Relaxed crystal structures

LiMnBO3 (P-6), relaxed in PBE:
{"group": "P-6", "cell": {"a": 8.237, "c": 3.136}, "sites": [["Li", "3j", 0.3669, 0.0475, 0], ["Mn", "3k", 0.0351, 0.6926, 0.5], ["B", "1a", 0, 0, 0], ["B", "1c", "1/3", "2/3", 0], ["B", "1f", "2/3", "1/3", 0.5], ["O", "3j", 0.0894, 0.895, 0], ["O", "3j", 0.1392, 0.5871, 0], ["O", "3k", 0.4725, 0.2191, 0.5]]}

Li2MnO2 (Immm), relaxed in PBE:
{"group": "Immm", "cell": {"a": 3.972, "b": 2.795, "c": 9.014}, "sites": [["Mn", "2a", 0, 0, 0], ["O", "4j", 0, 0.5, 0.1461], ["Li", "4i", 0, 0, 0.308]]}

Li5MnO4 (C2/m), relaxed in PBE:
{"group": "C2/m", "cell": {"a": 4.67, "b": 9.42, "c": 4.653, "beta": 104.04}, "sites": [["Mn", "2a", 0, 0, 0], ["Li", "2d", 0, 0.5, 0.5], ["Li", "4g", 0, 0.2878, 0], ["Li", "4h", 0, 0.2233, 0.5], ["O", "8j", 0.2334, 0.1417, 0.2408]]}

Li10Mn2O7 (P-1), relaxed in PBE:
{"group": "P-1", "cell": {"a": 5.828, "b": 5.73, "c": 5.689, "alpha": 99.55, "beta": 99.75, "gamma": 98.78}, "sites": [["O", "1a", 0, 0, 0], ["O", "2i", 0.6035, 0.2934, 0.1364], ["O", "2i", 0.1384, 0.5981, 0.2977], ["O", "2i", 0.3056, 0.1422, 0.5988], ["Mn", "2i", 0.3207, 0.0683, 0.9298], ["Li", "2i", 0.9387, 0.3348, 0.0692], ["Li", "2i", 0.0974, 0.9272, 0.3267], ["Li", "2i", 0.5862, 0.1912, 0.4489], ["Li", "2i", 0.4199, 0.5699, 0.1817], ["Li", "2i", 0.166, 0.4246, 0.5761]]}

Li5MnO3 (C2/m), relaxed in PBE:
{"group": "C2/m", "cell": {"a": 10.657, "b": 4.927, "c": 6.784, "beta": 108.44}, "sites": [["Mn", "2a", 0, 0, 0], ["Mn", "2b", 0, 0.5, 0], ["O", "4i", 0.1868, 0, 0.0989], ["O", "4i", 0.0018, 0.5, 0.2802], ["O", "4i", 0.3311, 0.5, 0.4178], ["Li", "8j", 0.1677, 0.2498, 0.3391], ["Li", "8j", 0.1664, 0.244, 0.8275], ["Li", "4h", 0, 0.2392, 0.5]]}

Li10Mn2O7 (C2), relaxed in PBE:
{"group": "C2", "cell": {"a": 10.282, "b": 4.648, "c": 7.493, "beta": 99.92}, "sites": [["O", "2a", 0, 0, 0], ["O", "4c", 0.2036, 0.4453, 0.164], ["O", "4c", 0.9238, 0.4062, 0.2933], ["O", "4c", 0.1381, -0.0783, 0.4277], ["Mn", "4c", 0.8288, 0.2002, 0.0582], ["Li", "4c", 0.0681, 0.1896, 0.2327], ["Li", "4c", 0.0494, 0.696, 0.1866], ["Li", "4c", 0.2925, 0.1704, 0.3339], ["Li", "4c", 0.2741, 0.6726, 0.3808], ["Li", "2b", 0, 0.1525, 0.5], ["Li", "2b", 0, 0.6598, 0.5]]}
